Relaxed point defects in Ba4CuLi3P4 (P63/mmc)

Each is one defect in a periodic cell, named by the atoms that it adds and removes. Nearby atoms may have rearranged, and its site needn't be the most stable one. Unless it was free, the lattice is the bulk crystal's, which may come from another functional.

P in place of one Ba atom (Ba23Cu6Li18P25, charge +2, atomic moments summing to 0.5 μB), loosely relaxed in r2SCAN+rVV10:
72
Lattice="8.8162 0 -8.8071 -4.4081 7.6351 -8.8071 4.4081 7.6351 8.8071" pbc="T T T"
Ba 4.471 7.672 -13.336
P 4.382 5.085 -11.054
Li 6.671 6.345 -11.077
Li 4.394 10.201 -11.103
Li 2.149 6.345 -10.964
P 2.177 8.907 -11.029
P 6.632 8.908 -11.008
Ba 6.605 3.856 -8.811
Ba 4.392 7.625 -8.816
Ba -0.032 7.658 -8.786
Ba 6.561 11.376 -8.836
Ba 2.128 3.847 -8.702
Ba 8.807 7.497 -8.663
P 7.106 14.239 -7.378
Li 6.812 1.393 -6.947
Li 9.037 12.777 -6.899
Li -2.359 8.799 -6.831
P 4.445 2.516 -6.681
Li 4.426 5.049 -6.603
Cu 0.027 5.052 -6.559
P 2.185 6.34 -6.644
Li 2.17 8.972 -6.597
P -0.011 10.174 -6.593
P 8.802 10.21 -6.599
Cu 3.815 12.409 -6.571
P 8.855 2.738 -6.466
Cu 8.828 5.109 -6.504
P -2.029 6.235 -6.459
P 6.671 6.354 -6.532
Li 6.628 8.929 -6.549
P 4.371 10.228 -6.546
Ba 6.543 11.651 -4.624
Ba 0.024 7.579 -4.512
Ba 4.446 0.023 -4.409
Ba 6.567 3.781 -4.439
Ba 2.197 3.858 -4.364
Ba 4.377 7.617 -4.404
Ba 8.816 7.676 -4.388
Ba -2.168 11.418 -4.436
Ba 11.021 11.392 -4.362
Ba 1.989 11.503 -4.179
P 2.42 1.38 -2.372
Li 6.626 6.345 -2.262
P 6.624 8.961 -2.28
Li 4.438 10.262 -2.276
Cu 8.238 10.531 -2.268
Cu 4.443 2.577 -2.249
P 4.4 5.066 -2.167
P 8.786 5.081 -2.211
Li 2.135 6.328 -2.152
Li 10.886 6.266 -2.237
P 4.337 12.758 -2.229
P -0.019 5.013 -2.15
P 2.162 8.924 -2.141
Cu -0.02 9.562 -2.136
Li 0.191 2.374 -1.91
Li 2.139 14.255 -1.919
P -0.082 13.089 -1.761
P 11.352 8.604 -1.713
P 12.488 7.156 -0.487
Ba 6.535 3.755 -0.131
Ba 2.201 3.782 0.043
Ba 4.412 7.635 0.007
Ba 8.742 7.63 0
Ba 2.253 11.447 0.033
Li 4.42 5.052 2.161
P 6.631 6.35 2.247
Li 2.183 8.934 2.18
P 4.418 10.23 2.239
P 2.19 6.36 2.296
Li 6.675 8.947 2.256
Ba 4.486 7.716 4.402

P in place of one Ba atom (Ba23Cu6Li18P25, charge -2, atomic moments summing to 0.5 μB), relaxed in r2SCAN+rVV10:
72
Lattice="8.8162 0 -8.8071 -4.4081 7.6351 -8.8071 4.4081 7.6351 8.8071" pbc="T T T"
Ba 4.414 7.629 -13.3
Li 4.312 10.161 -11.071
P 4.363 5.012 -10.962
Li 2.131 6.34 -11.008
Li 6.614 6.294 -11.047
P 2.092 8.907 -10.992
P 6.627 8.909 -10.978
Ba 6.569 11.534 -8.935
Ba 6.643 3.746 -8.782
Ba -0.067 7.612 -8.772
Ba 4.39 7.627 -8.83
Ba 8.774 7.613 -8.795
Ba 2.164 11.422 -8.798
Li -2.464 8.761 -6.984
Li 6.719 1.187 -6.802
Li 8.8 12.812 -6.764
Li 4.39 5.038 -6.66
P 4.373 2.497 -6.648
Cu -0.027 5.071 -6.571
Cu 8.789 5.095 -6.555
P 2.126 6.313 -6.612
P 6.632 6.328 -6.601
Li 2.147 8.914 -6.621
Li 6.633 8.923 -6.631
P -0.049 10.148 -6.621
P 4.389 10.22 -6.616
P 8.782 10.185 -6.649
Cu 4.388 12.677 -6.635
P 6.517 13.921 -6.632
P 8.762 2.69 -6.399
P -2.111 6.234 -6.396
Ba 2.134 3.856 -4.471
Ba 6.63 11.431 -4.451
Ba 4.446 15.213 -4.521
Ba 6.517 3.786 -4.437
Ba 4.383 7.629 -4.42
Ba -0.056 7.685 -4.434
Ba 2.195 11.448 -4.405
Ba 10.976 11.395 -4.39
Ba 10.973 3.842 -4.346
Ba 8.834 7.527 -4.304
P 2.372 1.358 -2.452
P 0.018 12.546 -2.275
Cu 4.409 2.548 -2.222
P -0.014 5.022 -2.177
P 4.341 5 -2.193
P 8.641 4.997 -2.201
Li 2.126 6.309 -2.19
Li 6.536 6.293 -2.2
P 2.126 8.911 -2.18
P 6.614 8.917 -2.213
P 10.868 8.991 -2.24
Cu 0 10.134 -2.199
Li 4.358 10.211 -2.195
Cu 8.757 10.184 -2.197
P 4.358 12.743 -2.205
Li 2.074 13.99 -2.051
Li -0.078 2.405 -2.015
Li 12.37 7.123 -1.014
P 1.307 0.734 -0.678
Ba 8.851 7.544 -0.108
Ba 4.373 7.608 0.018
Ba 6.57 11.421 -0.006
Ba 2.141 11.523 0.029
Ba 2.152 3.762 0.051
Li 4.377 5.025 2.214
P 2.124 6.323 2.191
P 6.634 6.295 2.175
Li 2.133 8.916 2.192
Li 6.6 8.862 2.205
P 4.374 10.198 2.181
Ba 4.268 7.548 4.518

P in place of one Cu atom (Ba24Cu5Li18P25, charge +2), relaxed in r2SCAN+rVV10:
72
Lattice="8.8162 0 -8.8071 -4.4081 7.6351 -8.8071 4.4081 7.6351 8.8071" pbc="T T T"
Ba 4.397 7.597 -13.168
Ba 6.61 11.466 -13.092
P 4.398 5.031 -11.038
Li 2.151 6.333 -11.015
Li 6.638 6.345 -11.031
P 2.156 8.934 -11.012
P 6.656 8.942 -11.034
Li 4.407 10.214 -10.951
Ba 6.587 3.797 -8.923
Ba 4.366 7.64 -8.851
Ba 2.208 3.826 -8.81
Ba -0.001 7.636 -8.815
Ba 2.183 11.444 -8.776
Ba 6.629 11.44 -8.783
P 8.819 2.807 -6.711
P 6.839 6.229 -6.707
Li 6.574 1.354 -6.607
P 4.433 2.556 -6.597
Li 4.458 5.008 -6.601
Cu 0.013 5.098 -6.617
P 2.192 6.335 -6.618
P -2.171 6.356 -6.616
Li 2.17 8.922 -6.6
Li 6.701 8.904 -6.602
Li -2.159 8.983 -6.602
P -0.026 10.19 -6.595
P 4.422 10.201 -6.615
P 8.818 10.151 -6.599
Cu 4.424 12.729 -6.611
Li 8.819 12.686 -6.601
P 6.589 13.997 -6.612
P 8.826 5.095 -6.338
Ba 2.213 3.823 -4.429
Ba -0.002 7.64 -4.427
Ba 4.377 7.655 -4.362
Ba 6.602 11.445 -4.406
Ba 2.206 11.462 -4.413
Ba 4.417 15.264 -4.412
Ba 6.626 3.819 -4.284
Ba 8.818 7.626 -4.284
P 2.256 1.294 -2.232
Cu 4.407 2.526 -2.218
Li -0.005 2.58 -2.222
P 4.415 5.029 -2.224
P -0.002 5.092 -2.219
Li 2.173 6.344 -2.228
P 2.155 8.944 -2.231
P 6.654 8.935 -2.202
P 10.96 8.936 -2.222
Cu 0.004 10.191 -2.221
Li 4.403 10.241 -2.209
Cu 8.793 10.178 -2.217
P 0.001 12.672 -2.204
P 4.407 12.726 -2.201
Li 2.256 13.966 -2.209
P 8.813 5.089 -2.106
Li 6.64 6.343 -2.147
Li 10.986 6.348 -2.141
Ba 2.232 3.796 -0.118
Ba -0.009 7.669 -0.115
Ba 4.431 7.658 -0.056
Ba 8.827 7.654 0.029
Ba 2.207 11.449 -0.006
Ba 0.005 15.233 -0.049
P 1.972 6.225 2.087
Li 4.367 5.012 2.205
P 6.623 6.336 2.193
Li 2.118 8.91 2.202
Li 6.637 8.925 2.203
P 4.388 10.203 2.19
Ba 2.205 11.439 4.38
Ba 4.439 7.648 4.458

Li in place of one P atom (Ba24Cu6Li19P23, charge +2), loosely relaxed in r2SCAN+rVV10:
72
Lattice="8.8162 0 -8.8071 -4.4081 7.6351 -8.8071 4.4081 7.6351 8.8071" pbc="T T T"
Ba 4.399 7.512 -13.17
Li 4.407 10.188 -11.067
P 4.393 5.005 -11.02
Li 2.157 6.316 -11.005
Li 6.644 6.341 -11.03
P 2.151 8.916 -11.023
P 6.654 8.925 -11.047
Ba 6.51 3.852 -8.916
Ba 0.003 7.587 -8.819
Ba 4.372 7.642 -8.805
Ba 2.219 11.424 -8.796
Ba 6.602 11.413 -8.796
Li 6.49 1.148 -6.613
P 4.465 2.533 -6.604
Li 8.834 3.187 -6.606
Li 4.402 5.029 -6.599
Cu 0.01 5.056 -6.599
Cu 8.81 5.698 -6.605
P -2.149 6.275 -6.592
P 2.154 6.305 -6.6
P 6.647 6.298 -6.61
Li -2.071 8.77 -6.593
Li 2.131 8.897 -6.6
Li 6.668 8.881 -6.608
P 8.818 10.136 -6.608
P -0.058 10.167 -6.607
P 4.398 10.214 -6.612
Li 8.82 12.634 -6.608
Cu 4.405 12.693 -6.611
P 6.565 13.921 -6.615
Ba 2.19 3.789 -4.413
Ba 0.011 7.598 -4.405
Ba 4.388 7.644 -4.409
Ba 2.222 11.44 -4.416
Ba 6.594 11.418 -4.415
Ba 4.401 15.223 -4.4
Ba 6.515 3.85 -4.294
Ba 8.814 7.714 -4.27
Ba -2.09 11.487 -4.288
P 2.256 1.278 -2.192
Cu 4.408 2.462 -2.205
P 4.411 5.012 -2.206
P 0.002 5.069 -2.168
P 8.812 5.071 -2.236
Li 2.187 6.348 -2.23
Li 6.629 6.35 -2.17
Li 10.986 6.345 -2.177
P 2.164 8.929 -2.23
P 6.648 8.93 -2.171
P 10.974 8.929 -2.16
Cu 0.037 10.175 -2.214
Li 4.405 10.202 -2.204
Cu 8.771 10.176 -2.184
P 0.016 12.639 -2.186
P 4.408 12.7 -2.204
Li 2.249 13.946 -2.215
Li -0.001 2.554 -2.145
Ba 2.311 3.839 -0.116
Ba 0.003 7.713 -0.131
Ba 4.426 7.642 0.004
Ba 8.808 7.601 0.008
Ba 2.224 11.418 0.011
Ba 6.589 11.44 0.011
Ba 0.019 15.149 -0.044
Li 4.41 5.027 2.196
P 2.167 6.269 2.204
P 6.664 6.304 2.196
Li 2.141 8.866 2.204
Li 6.673 8.901 2.195
P 4.421 10.2 2.208
Ba 4.44 7.639 4.406
Ba 2.216 11.404 4.39

Li in place of one P atom (Ba24Cu6Li19P23, charge -2, atomic moments summing to 0.6 μB), relaxed in r2SCAN+rVV10:
72
Lattice="8.8162 0 -8.8071 -4.4081 7.6351 -8.8071 4.4081 7.6351 8.8071" pbc="T T T"
Ba 4.414 7.533 -13.173
Ba 0.008 7.624 -13.195
Li 4.4 10.188 -11.16
P 4.407 5.01 -11.005
Li 2.177 6.338 -10.977
Li 6.631 6.339 -10.987
P 2.134 8.928 -10.98
P 6.672 8.924 -10.991
Ba 2.211 3.807 -8.799
Ba 6.584 3.869 -8.772
Ba -0.022 7.633 -8.831
Ba 4.406 7.643 -8.821
Ba 2.209 11.434 -8.825
Ba 6.598 11.432 -8.826
Li 6.446 1.119 -6.612
P 4.392 2.542 -6.602
Li 8.882 2.657 -6.639
Cu 0.022 5.069 -6.609
Li 4.379 5.101 -6.606
Cu 8.818 5.266 -6.611
P -2.112 6.253 -6.591
P 2.137 6.329 -6.609
P 6.563 6.437 -6.604
Li -1.987 8.731 -6.594
Li 2.192 8.899 -6.615
Li 6.602 8.935 -6.617
P 0.039 10.181 -6.597
P 4.395 10.239 -6.588
P 8.816 10.167 -6.607
Cu 4.404 12.696 -6.604
Li 8.825 12.661 -6.597
P 6.527 13.893 -6.607
Ba 2.193 3.805 -4.391
Ba 6.601 3.86 -4.442
Ba 0.011 7.623 -4.373
Ba 4.411 7.619 -4.412
Ba 8.81 7.612 -4.411
Ba 2.193 11.443 -4.406
Ba 6.619 11.434 -4.4
P 2.268 1.292 -2.252
Cu 4.401 2.536 -2.214
P 4.404 5.024 -2.192
P 0 5.094 -2.222
P 8.809 5.094 -2.176
Li 2.191 6.348 -2.203
Li 6.618 6.347 -2.194
Li 10.991 6.34 -2.205
P 2.145 8.937 -2.198
P 6.662 8.933 -2.187
P 10.948 8.924 -2.241
Cu -0.019 10.165 -2.201
Li 4.403 10.193 -2.198
Cu 8.812 10.163 -2.198
P -0.006 12.634 -2.222
P 4.404 12.713 -2.202
Li 2.217 13.965 -2.232
Li -0.008 2.555 -2.046
Ba 2.217 3.845 0.022
Ba 0.007 7.612 0.009
Ba 4.403 7.621 -0.002
Ba 8.817 7.632 -0.016
Ba 2.189 11.443 -0.001
Ba 0.005 15.183 -0.019
Li 4.444 5.092 2.204
P 6.693 6.32 2.203
P 2.258 6.449 2.195
Li 2.215 8.95 2.205
Li 6.628 8.899 2.212
P 4.418 10.24 2.182
Ba 2.208 3.86 4.372
Ba 4.392 7.646 4.421
Ba 2.219 11.427 4.43

Li in place of one P atom (Ba24Cu6Li19P23, charge +3, atomic moments summing to 0.3 μB), loosely relaxed in r2SCAN+rVV10:
72
Lattice="8.8162 0 -8.8071 -4.4081 7.6351 -8.8071 4.4081 7.6351 8.8071" pbc="T T T"
Ba 4.395 7.488 -13.14
P 6.649 8.927 -11.071
Li 4.407 10.186 -11.051
P 4.393 5.006 -11.027
Li 2.153 6.308 -11.002
Li 6.65 6.341 -11.034
P 2.153 8.913 -11.038
Ba 6.48 3.86 -8.949
Ba 0.01 7.575 -8.835
Ba 4.367 7.641 -8.801
Ba 2.218 11.421 -8.8
Ba 6.603 11.406 -8.792
Li 6.412 1.096 -6.62
P 4.488 2.544 -6.602
Li 8.856 3.365 -6.612
Li 4.405 5.032 -6.595
Cu 0.016 5.062 -6.598
Cu 8.806 5.766 -6.603
P -2.162 6.274 -6.59
P 2.152 6.303 -6.6
P 6.643 6.283 -6.608
Li -1.992 8.716 -6.589
Li 2.119 8.896 -6.595
Li 6.677 8.869 -6.601
P 8.817 10.129 -6.608
P -0.083 10.177 -6.607
P 4.392 10.211 -6.619
Li 8.821 12.632 -6.607
Cu 4.402 12.698 -6.613
P 6.579 13.921 -6.617
Ba 2.19 3.787 -4.413
Ba 0.019 7.586 -4.387
Ba 4.385 7.654 -4.402
Ba 2.228 11.436 -4.409
Ba 6.589 11.413 -4.412
Ba 4.395 15.212 -4.383
Ba 6.495 3.849 -4.264
Ba 8.819 7.725 -4.244
Ba -2.062 11.498 -4.249
P 8.81 5.06 -2.251
P 2.251 1.276 -2.176
Cu 4.407 2.443 -2.205
Li -0.002 2.552 -2.158
P 4.411 5.013 -2.207
Li 10.978 6.346 -2.174
Li 2.187 6.352 -2.232
Li 6.628 6.353 -2.173
P 2.165 8.93 -2.233
P 6.647 8.931 -2.167
Cu 0.047 10.172 -2.217
Li 4.405 10.204 -2.202
Cu 8.759 10.173 -2.183
P 0.015 12.641 -2.179
P 4.407 12.698 -2.205
Li 2.253 13.939 -2.215
P 0.004 5.06 -2.148
P 10.978 8.931 -2.135
Ba 2.339 3.848 -0.156
Ba 0 7.722 -0.156
Ba 0.02 15.125 -0.072
Ba 8.799 7.589 -0.013
Ba 4.427 7.651 -0.004
Ba 2.23 11.414 0.011
Ba 6.585 11.439 0.006
Li 4.407 5.03 2.194
P 2.161 6.251 2.205
P 6.664 6.304 2.196
Li 2.134 8.857 2.197
Li 6.689 8.898 2.188
P 4.423 10.201 2.214
Ba 4.443 7.643 4.402
Ba 2.214 11.399 4.388

Li in place of one P atom (Ba24Cu6Li19P23, charge +1, atomic moments summing to 0.3 μB), relaxed in r2SCAN+rVV10:
72
Lattice="8.8162 0 -8.8071 -4.4081 7.6351 -8.8071 4.4081 7.6351 8.8071" pbc="T T T"
Ba 4.402 7.519 -13.166
Li 4.405 10.195 -11.163
P 4.393 5.006 -11.017
Li 2.16 6.316 -10.992
Li 6.644 6.344 -11.035
P 2.137 8.91 -10.986
P 6.667 8.926 -11.015
Ba 6.521 3.853 -8.912
Ba -0.005 7.59 -8.819
Ba 4.383 7.651 -8.831
Ba 2.223 11.427 -8.815
Ba 6.595 11.42 -8.815
Li 6.493 1.141 -6.606
P 4.464 2.533 -6.601
Li 8.821 3.01 -6.605
Li 4.403 5.035 -6.603
Cu 0.012 5.054 -6.601
Cu 8.812 5.627 -6.611
P -2.143 6.274 -6.595
P 2.155 6.308 -6.606
P 6.653 6.301 -6.609
Li -2.08 8.77 -6.591
Li 2.14 8.898 -6.615
Li 6.665 8.887 -6.616
P 8.819 10.141 -6.609
P -0.053 10.17 -6.607
P 4.397 10.213 -6.599
Li 8.82 12.643 -6.606
Cu 4.408 12.691 -6.607
P 6.559 13.918 -6.611
Ba 2.188 3.794 -4.393
Ba 0.01 7.611 -4.405
Ba 4.389 7.637 -4.41
Ba 2.211 11.44 -4.413
Ba 6.607 11.428 -4.411
Ba 4.411 15.226 -4.392
Ba 6.522 3.849 -4.296
Ba 8.81 7.698 -4.287
Ba -2.113 11.491 -4.302
P 2.267 1.275 -2.224
Cu 4.406 2.473 -2.202
P 4.409 5.025 -2.205
P 0.004 5.096 -2.221
P 8.81 5.096 -2.184
Li 10.986 6.347 -2.173
Li 2.188 6.353 -2.235
Li 6.627 6.354 -2.169
P 2.167 8.934 -2.226
P 6.648 8.933 -2.178
P 10.959 8.925 -2.192
Cu 0.028 10.18 -2.211
Li 4.405 10.203 -2.203
Cu 8.773 10.176 -2.192
P 0.012 12.642 -2.191
P 4.407 12.7 -2.201
Li 2.244 13.949 -2.222
Li 0.002 2.564 -2.047
Ba 2.304 3.843 -0.106
Ba 0.008 7.699 -0.122
Ba 4.427 7.637 0
Ba 8.809 7.611 0.006
Ba 2.211 11.429 0.009
Ba 6.602 11.441 0.011
Ba 0.013 15.161 -0.046
Li 4.416 5.036 2.198
P 2.165 6.278 2.199
P 6.666 6.309 2.201
Li 2.15 8.874 2.204
Li 6.669 8.902 2.211
P 4.423 10.199 2.196
Ba 4.43 7.65 4.429
Ba 2.223 11.413 4.41

Li in place of one P atom (Ba24Cu6Li19P23, charge -1, atomic moments summing to 0.3 μB), relaxed in r2SCAN+rVV10:
72
Lattice="8.8162 0 -8.8071 -4.4081 7.6351 -8.8071 4.4081 7.6351 8.8071" pbc="T T T"
Ba 4.41 7.485 -13.138
Li 4.399 10.182 -11.165
P 4.414 5.002 -10.99
Li 2.173 6.328 -10.97
Li 6.65 6.336 -10.988
P 2.137 8.922 -10.986
P 6.673 8.921 -11.007
Ba 6.604 3.859 -8.793
Ba -0.012 7.616 -8.833
Ba 4.418 7.648 -8.811
Ba 2.209 11.437 -8.825
Ba 6.592 11.411 -8.83
Li 6.481 1.095 -6.599
P 4.451 2.534 -6.602
Li 8.832 2.774 -6.615
Cu 0.025 5.076 -6.611
Li 4.394 5.091 -6.611
Cu 8.824 5.304 -6.608
P -2.132 6.267 -6.604
P 2.143 6.327 -6.612
P 6.57 6.444 -6.609
Li -2.068 8.727 -6.604
Li 2.152 8.904 -6.616
Li 6.606 8.942 -6.608
P -0.047 10.178 -6.606
P 8.818 10.169 -6.603
P 4.385 10.26 -6.587
Cu 4.406 12.707 -6.602
Li 8.821 12.654 -6.605
P 6.547 13.899 -6.61
Ba 2.198 3.797 -4.386
Ba 6.594 3.872 -4.407
Ba 0.002 7.618 -4.383
Ba 4.416 7.623 -4.417
Ba 8.808 7.622 -4.406
Ba 2.19 11.438 -4.412
Ba 6.619 11.42 -4.398
Ba 4.411 15.254 -4.385
P 2.276 1.287 -2.232
Cu 4.404 2.529 -2.208
P 4.407 5.027 -2.202
P 0.007 5.092 -2.232
P 8.803 5.091 -2.173
Li 10.973 6.338 -2.214
Li 2.193 6.359 -2.212
Li 6.62 6.355 -2.188
P 2.145 8.939 -2.209
P 6.668 8.937 -2.19
P 10.958 8.922 -2.202
Cu -0.015 10.162 -2.213
Li 4.405 10.193 -2.205
Cu 8.815 10.156 -2.187
P -0.009 12.63 -2.22
P 4.408 12.706 -2.203
Li 2.232 13.959 -2.248
Li 0.011 2.55 -2.037
Ba 0.003 15.121 -0.077
Ba 2.231 3.876 -0.001
Ba 0.004 7.624 0.001
Ba 4.406 7.631 0.002
Ba 8.802 7.62 -0.012
Ba 2.201 11.425 -0.002
Ba 6.621 11.429 0.01
Li 4.43 5.092 2.207
P 6.69 6.319 2.208
P 2.25 6.457 2.202
Li 6.646 8.906 2.217
Li 2.214 8.951 2.203
P 4.427 10.244 2.189
Ba 2.207 3.873 4.391
Ba 4.399 7.653 4.412
Ba 2.231 11.414 4.425

Li in place of one P atom (Ba24Cu6Li19P23, charge -3, atomic moments summing to 0.3 μB), relaxed in r2SCAN+rVV10:
72
Lattice="8.8162 0 -8.8071 -4.4081 7.6351 -8.8071 4.4081 7.6351 8.8071" pbc="T T T"
Ba 4.416 7.547 -13.181
Ba 0.023 7.631 -13.199
Li 4.407 10.192 -11.194
P 4.413 5.009 -10.994
Li 2.184 6.336 -10.972
Li 6.629 6.335 -10.978
P 6.686 8.925 -10.992
P 2.139 8.923 -10.947
Ba 6.603 3.828 -8.771
Ba -0.027 7.628 -8.838
Ba 8.817 7.615 -8.785
Ba 4.411 7.654 -8.827
Ba 2.234 11.441 -8.832
Ba 6.588 11.422 -8.828
Ba 8.792 15.187 -8.82
Li 6.405 1.115 -6.616
P 4.346 2.549 -6.598
Li 8.821 2.629 -6.631
Cu 0.017 5.069 -6.603
Li 4.368 5.1 -6.608
Cu 8.811 5.238 -6.596
P -2.108 6.255 -6.587
P 2.13 6.334 -6.61
P 6.549 6.44 -6.606
Li -1.995 8.738 -6.61
Li 2.185 8.904 -6.623
Li 6.594 8.939 -6.613
P 0.031 10.181 -6.605
P 4.388 10.234 -6.584
P 8.815 10.165 -6.603
Cu 4.405 12.691 -6.59
Li 8.823 12.657 -6.587
P 6.511 13.871 -6.599
Ba -2.169 3.791 -4.368
Ba 2.177 3.798 -4.388
Ba 6.588 3.841 -4.442
Ba 0.012 7.625 -4.374
Ba 4.415 7.629 -4.416
Ba 8.8 7.609 -4.418
Ba 2.208 11.441 -4.408
Ba 6.616 11.431 -4.4
P 2.284 1.291 -2.274
P 10.954 8.924 -2.274
Cu 4.409 2.538 -2.217
P 4.406 5.025 -2.201
P 0.01 5.103 -2.211
P 8.812 5.101 -2.18
Li 6.625 6.345 -2.195
Li 10.995 6.337 -2.213
Li 2.193 6.351 -2.198
P 2.149 8.939 -2.195
P 6.668 8.936 -2.195
Cu -0.02 10.169 -2.206
Li 4.408 10.196 -2.197
Cu 8.818 10.16 -2.218
P -0.009 12.635 -2.236
P 4.402 12.714 -2.199
Li 2.21 13.974 -2.23
Li 0.019 2.548 -2.002
Ba 2.246 3.855 0.022
Ba 4.413 7.637 -0.006
Ba 8.831 7.65 -0.01
Ba 2.195 11.439 0.001
Ba 6.613 11.432 0.018
Li 4.462 5.099 2.212
P 6.698 6.325 2.203
P 2.276 6.455 2.193
Li 2.218 8.95 2.208
Li 6.614 8.902 2.219
P 4.406 10.244 2.173
Ba 2.226 3.857 4.361
Ba 4.399 7.667 4.424

Li in place of one Ba atom (Ba23Cu6Li19P24, charge -1), relaxed in r2SCAN+rVV10:
72
Lattice="8.8162 0 -8.8071 -4.4081 7.6351 -8.8071 4.4081 7.6351 8.8071" pbc="T T T"
Ba 4.416 7.634 -13.265
P 4.404 5.025 -10.997
Li 6.633 6.336 -11.014
Li 2.172 6.355 -10.981
P 2.151 8.939 -10.993
P 6.663 8.931 -10.998
Li 4.407 10.207 -11.025
Ba 6.634 3.772 -8.808
Ba -0.068 7.639 -8.811
Ba 4.408 7.636 -8.813
Ba 8.809 7.631 -8.801
Ba 6.63 11.464 -8.817
Li 8.439 15.019 -8.595
Li 6.652 1.267 -6.698
Li -2.302 8.852 -6.74
Li 8.841 12.747 -6.68
P 6.597 13.98 -6.667
P 4.415 2.538 -6.616
P 8.803 2.625 -6.553
Cu 0.001 5.091 -6.609
Li 4.409 5.056 -6.62
Cu 8.819 5.089 -6.604
P -2.141 6.305 -6.555
P 2.145 6.334 -6.626
P 6.664 6.328 -6.605
Li 2.169 8.929 -6.619
Li 6.64 8.925 -6.598
P -0.021 10.167 -6.62
P 8.818 10.183 -6.604
P 4.41 10.255 -6.604
Cu 4.417 12.73 -6.638
Ba -2.187 3.795 -4.384
Ba 2.181 3.828 -4.39
Ba 6.595 3.807 -4.413
Ba -0.016 7.649 -4.421
Ba 4.396 7.639 -4.402
Ba 8.83 7.619 -4.395
Ba -2.201 11.447 -4.413
Ba 2.202 11.49 -4.385
Ba 6.628 11.475 -4.419
Ba 4.422 15.256 -4.41
P 2.305 1.326 -2.3
Cu 4.408 2.547 -2.217
P 4.405 5.033 -2.19
P -0.004 5.066 -2.177
P 8.819 5.093 -2.195
Li 2.169 6.343 -2.177
Li 6.636 6.351 -2.199
P 2.14 8.946 -2.201
P 6.655 8.948 -2.223
P 10.948 8.929 -2.21
Cu -0.01 10.175 -2.197
Li 4.396 10.221 -2.197
Cu 8.803 10.177 -2.203
P -0.015 12.652 -2.21
P 4.389 12.74 -2.191
Li 11.051 6.378 -2.097
Li 2.115 14.063 -2.058
Li 0.01 2.424 -2.046
Ba 2.177 3.758 -0.001
Ba 6.608 3.816 -0.009
Ba 4.41 7.636 0.013
Ba 8.833 7.646 -0.007
Ba 6.607 11.446 0.004
Ba 2.176 11.494 0.005
Li 4.405 5.057 2.19
P 2.154 6.327 2.175
P 6.676 6.327 2.179
Li 2.186 8.923 2.204
Li 6.639 8.917 2.234
P 4.407 10.239 2.183
Ba 4.411 7.629 4.48

Ba in place of one P atom (Ba25Cu6Li18P23, charge +1, atomic moments summing to 1.3 μB), relaxed in r2SCAN+rVV10:
72
Lattice="8.8162 0 -8.8071 -4.4081 7.6351 -8.8071 4.4081 7.6351 8.8071" pbc="T T T"
Ba 4.492 7.49 -13.035
Ba 0.112 7.69 -12.788
Li 4.446 10.218 -11.145
P 4.453 5.05 -11.007
Li 6.734 6.412 -11.015
P 6.719 8.964 -10.994
P 2.215 8.984 -10.87
Li 2.26 6.333 -10.839
Ba 6.587 3.964 -8.977
Ba 6.637 11.48 -8.857
Ba 2.251 3.803 -8.781
Ba 4.473 7.697 -8.765
Ba 2.277 11.505 -8.777
Ba 0.031 7.642 -8.735
Ba 7.578 1.834 -6.608
P 4.481 2.516 -6.595
Li 4.456 5.038 -6.615
Cu 0.087 5.079 -6.606
Cu 8.816 5.47 -6.611
P -2.089 6.296 -6.605
P 2.21 6.326 -6.604
P 6.654 6.369 -6.604
Li -2.023 8.756 -6.607
Li 2.22 8.957 -6.632
Li 6.674 8.986 -6.615
P 0.039 10.218 -6.607
P 8.849 10.226 -6.622
P 4.457 10.297 -6.595
Li 8.859 12.732 -6.609
Cu 4.479 12.773 -6.611
P 6.608 14.003 -6.627
Ba -2.12 3.847 -4.443
Ba 2.23 3.83 -4.362
Ba 0.064 7.658 -4.4
Ba 4.422 7.665 -4.434
Ba 8.834 7.726 -4.445
Ba 2.256 11.473 -4.42
Ba 6.636 11.509 -4.427
Ba 6.535 3.945 -4.215
Li 11.059 6.316 -2.403
P 8.839 5.131 -2.251
P 6.69 8.996 -2.263
P 11.039 8.98 -2.31
Cu 8.833 10.266 -2.283
P 0.034 12.648 -2.299
P 2.301 1.326 -2.163
P 0.047 5.128 -2.217
Li 2.223 6.375 -2.175
Li 6.621 6.408 -2.198
P 2.205 8.973 -2.223
Cu 0.032 10.209 -2.248
Li 4.446 10.235 -2.213
Li 2.271 13.939 -2.215
Li 0.042 2.589 -2.063
Cu 4.394 2.621 -2.07
P 4.419 5.064 -2.104
P 4.469 12.732 -2.143
Ba 8.913 7.692 -0.41
Ba 0.068 15.099 -0.198
Ba 0.061 7.723 -0.046
Ba 4.444 7.676 0.01
Ba 2.241 11.456 0.012
Ba 2.165 3.841 0.078
Li 4.475 5.105 2.212
P 2.22 6.393 2.216
P 6.845 6.425 2.209
Li 8.991 7.69 2.209
Li 2.23 8.959 2.221
Li 6.696 8.958 2.215
P 4.471 10.247 2.186
Ba 2.177 3.796 4.32
Ba 4.488 7.689 4.376
